Relaxed surfaces of BaCo2F6 (Fm-3m)

Miller indices refer to the conventional cell with roughly a = 8.1 Å. A slab's termination, or an adsorbate's site, needn't be the most stable one. Unless it was free, the lattice is the bulk crystal's, which may come from another functional.

A (100) slab (3 Ba, 6 Co and 18 F atoms), relaxed in r2SCAN with the first 9 atoms held:
27
Lattice="5.7055 0 0 0 5.7101 0 0 0 25.8934" pbc="T T F"
Co 2.85 0 11.936
F 1.429 1.428 11.939
F 4.281 1.428 11.939
Co 0.007 2.855 11.943
F 1.429 4.283 11.939
F 4.281 4.283 11.939
Ba 0 0 13.957
F 2.853 0 13.957
F 0 2.855 13.957
F 4.252 1.492 7.824
F 4.252 4.219 7.824
Co 2.905 0 7.915
F 1.515 1.485 7.89
Co 0.019 2.855 7.909
F 1.515 4.226 7.89
F 2.867 0 9.916
F 0.026 2.855 9.922
Ba 2.837 2.855 9.907
F 1.448 1.443 15.929
F 4.259 1.451 15.917
F 1.448 4.267 15.929
F 4.259 4.259 15.917
Co 2.862 0 15.985
Co 0.003 2.855 15.984
Ba 2.853 2.855 17.755
F 2.845 0 17.959
F 5.7 2.855 17.955

A (311) slab (10 Ba, 20 Co and 60 F atoms), relaxed in r2SCAN:
90
Lattice="5.7101 0 0 0 18.9328 0 0 0 27.9628" pbc="T T F"
F 0.073 7.176 7.551
F 2.915 16.587 7.56
F 0.066 2.808 8.018
Co 0.047 8.677 8.599
Co 2.911 18.145 8.573
F 4.353 9.961 8.946
F 1.431 9.978 8.988
F 1.532 0.384 9.123
F 4.277 0.405 9.108
Ba 0.1 5.024 9.068
F 0.009 14.546 9.146
F 2.896 5.147 9.151
Ba 2.973 14.681 9.244
Co 0.056 1.682 9.569
Co 2.91 11.018 9.703
F 1.563 12.423 10.177
F 4.316 12.369 10.21
F 2.938 17.115 10.319
F 1.504 2.94 10.382
F 4.331 2.951 10.383
F 0.054 7.865 10.377
Co 2.919 4.319 10.9
Co 0.072 13.7 10.889
F 0.048 0.77 11.465
Ba 2.916 0.957 11.503
F 1.495 15.014 11.541
F 1.48 5.625 11.569
F 4.33 5.632 11.576
F 2.913 10.311 11.561
F 4.356 15.013 11.571
Ba 0.058 10.324 11.673
Co 0.056 6.883 12.159
Co 2.92 16.336 12.172
F 0.09 12.841 12.717
F 2.929 3.464 12.769
F 1.483 8.205 12.761
F 4.351 8.213 12.759
F 1.483 17.601 12.769
F 4.357 17.59 12.793
Co 0.063 18.922 13.311
Co 2.916 9.457 13.404
F 1.484 1.28 13.943
F 4.345 1.266 13.955
F 0.057 6.015 13.978
Ba 2.91 6.015 13.977
F 1.484 10.749 14.013
F 4.345 10.763 14.001
Ba 0.068 15.48 13.976
F 2.902 15.481 13.977
Co 2.916 2.572 14.551
Co 0.063 12.04 14.644
F 1.483 3.824 15.195
F 4.351 3.816 15.197
F 2.929 8.565 15.187
F 1.482 13.361 15.186
F 4.356 13.371 15.163
F 0.091 18.121 15.238
Co 0.056 5.146 15.796
Co 2.92 14.626 15.782
Ba 0.058 1.705 16.282
F 2.913 1.719 16.395
F 1.48 6.405 16.387
F 4.33 6.397 16.38
F 1.496 15.948 16.414
F 4.356 15.949 16.384
Ba 2.915 11.072 16.451
F 0.048 11.259 16.491
Co 2.919 7.71 17.055
Co 0.072 17.262 17.066
F 0.053 4.165 17.579
F 1.504 9.089 17.574
F 4.331 9.078 17.572
F 2.937 13.847 17.636
F 4.316 18.593 17.745
F 1.563 18.539 17.778
Co 2.91 1.011 18.252
Co 0.055 10.347 18.387
Ba 2.973 16.281 18.709
F 2.896 6.883 18.805
F 1.532 11.646 18.833
F 4.277 11.624 18.848
F 0.009 16.416 18.809
Ba 0.1 7.006 18.886
F 1.431 2.051 18.968
F 4.353 2.068 19.01
Co 0.047 3.352 19.356
Co 2.91 12.817 19.381
F 0.066 9.221 19.938
F 0.074 4.853 20.405
F 2.914 14.376 20.395

A (100) slab (6 Ba, 12 Co and 36 F atoms), relaxed in r2SCAN with the first 24 atoms held:
54
Lattice="5.7101 0 0 0 11.411 0 0 0 27.9081" pbc="T T F"
F 2.855 0.005 11.936
F 0 2.857 11.936
Ba 2.855 2.857 11.936
F 2.855 5.71 11.936
F 0 8.563 11.936
Ba 2.855 8.563 11.936
Co 2.855 0.002 13.957
F 1.428 1.433 13.954
F 4.283 1.433 13.954
Co 0 2.864 13.951
F 1.428 4.286 13.954
F 4.283 4.286 13.954
Co 2.855 5.708 13.957
F 1.428 7.139 13.954
F 4.283 7.139 13.954
Co 0 8.57 13.951
F 1.428 9.992 13.954
F 4.283 9.992 13.954
Ba 0 0.009 15.972
F 2.855 0.009 15.972
F 0 2.862 15.972
Ba 0 5.715 15.972
F 2.855 5.715 15.972
F 0 8.568 15.972
F 2.855 0.049 7.945
F 0 8.805 7.96
Ba 0 11.212 8.154
F 1.368 1.522 9.837
F 4.342 1.522 9.837
F 1.514 4.24 9.815
F 4.197 4.24 9.815
Co 2.855 0.022 9.902
Co 2.855 5.718 9.921
Co 0 8.41 9.864
Co 0 3.025 9.961
F 1.52 7.137 9.987
F 4.19 7.137 9.987
F 1.425 10.004 10.004
F 4.285 10.004 10.004
Co 2.855 0.173 17.948
F 1.336 4.285 17.92
F 4.374 4.285 17.92
F 1.429 7.152 17.904
F 4.281 7.152 17.904
Co 0 2.868 17.99
Co 2.855 5.56 18.044
Co 0 8.583 18.003
F 1.342 1.39 18.091
F 4.368 1.39 18.091
F 1.488 10.084 18.071
F 4.222 10.084 18.071
Ba 2.855 8.36 19.752
F 2.855 5.954 19.948
F 0 8.61 19.961

A (110) slab (4 Ba, 8 Co and 24 F atoms), relaxed in r2SCAN:
36
Lattice="5.7101 0 0 0 8.0721 0 0 0 27.211" pbc="T T F"
F 4.278 2.229 8.098
F 4.262 5.807 8.136
F 0.348 4.015 9.189
Co 5.638 1.945 9.34
Co 5.678 6.055 9.33
Ba 3.009 4.014 9.385
F 5.689 8.046 9.498
F 1.509 1.948 10.568
F 1.507 6.079 10.584
F 4.369 2.114 10.944
F 4.376 5.982 10.924
F 2.802 0.013 12.192
Co 2.775 2.031 12.178
F 2.776 4.048 12.181
Co 2.801 6.068 12.163
Ba 5.649 8.059 12.206
F 1.24 2.031 13.485
F 1.27 6.042 13.486
F 4.097 2.03 13.728
F 4.129 6.067 13.711
F 5.583 0.004 15.031
Co 5.631 2.023 15.037
Ba 2.755 4.042 15.011
F 5.675 4.04 15.045
Co 5.649 6.058 15.036
F 1.513 1.925 16.275
F 1.504 6.12 16.298
F 4.352 2.077 16.63
F 4.361 6.029 16.621
F 2.841 4.058 17.716
Ba 0.152 0.02 17.823
Co 2.786 2.086 17.879
Co 2.826 6.051 17.881
F 3.207 0.02 18.029
F 1.421 1.804 19.114
F 1.413 6.303 19.077

A (211) slab (7 Ba, 14 Co and 42 F atoms), relaxed in r2SCAN:
63
Lattice="5.7101 0 0 0 13.985 0 0 0 27.3262" pbc="T T F"
F 2.919 2.383 7.477
F 4.321 9.681 8.062
F 0.171 0.066 8.729
Ba 2.848 0.217 8.802
Co 2.913 3.651 8.822
F 0.185 7.088 8.941
Co 2.984 10.575 8.918
F 1.358 11.544 9.216
F 4.145 12.023 9.47
F 4.321 4.606 9.614
F 1.55 4.61 9.692
Co 0.053 5.776 10.324
Ba 5.688 9.113 10.282
F 2.702 9.26 10.315
Co 0.074 12.881 10.294
F 2.907 2.31 10.377
F 4.435 0.117 11.231
F 4.255 6.936 11.184
F 1.595 13.911 11.161
F 1.436 6.908 11.355
F 0.052 11.662 11.889
Co 2.866 8.122 12.002
Co 2.925 1.175 12.056
F 5.698 4.627 12.062
Ba 2.903 4.691 12.099
F 4.32 9.337 12.707
F 1.484 9.333 12.833
F 1.447 2.281 12.878
F 4.291 2.334 12.96
Co 0.035 10.5 13.584
Ba 0.061 0.001 13.664
F 2.917 0.001 13.663
Co 0.035 3.487 13.741
F 2.987 6.993 13.662
F 1.447 11.706 14.446
F 4.291 11.652 14.365
F 1.484 4.654 14.492
F 4.32 4.649 14.618
Ba 2.903 9.295 15.228
Co 2.866 5.865 15.324
F 5.699 9.358 15.262
Co 2.925 12.811 15.27
F 0.052 2.324 15.436
F 1.436 7.078 15.971
F 4.255 7.051 16.141
F 4.435 13.87 16.095
F 1.595 0.076 16.164
F 2.907 11.677 16.949
Co 0.075 1.106 17.032
F 2.702 4.726 17.01
Ba 5.688 4.873 17.044
Co 0.054 8.21 17.001
F 1.55 9.377 17.634
F 4.321 9.382 17.709
F 4.146 1.965 17.855
F 1.358 2.443 18.109
Co 2.985 3.412 18.408
F 0.184 6.899 18.384
Co 2.914 10.336 18.503
Ba 2.849 13.771 18.525
F 0.171 13.922 18.597
F 4.321 4.306 19.264
F 2.92 11.604 19.848
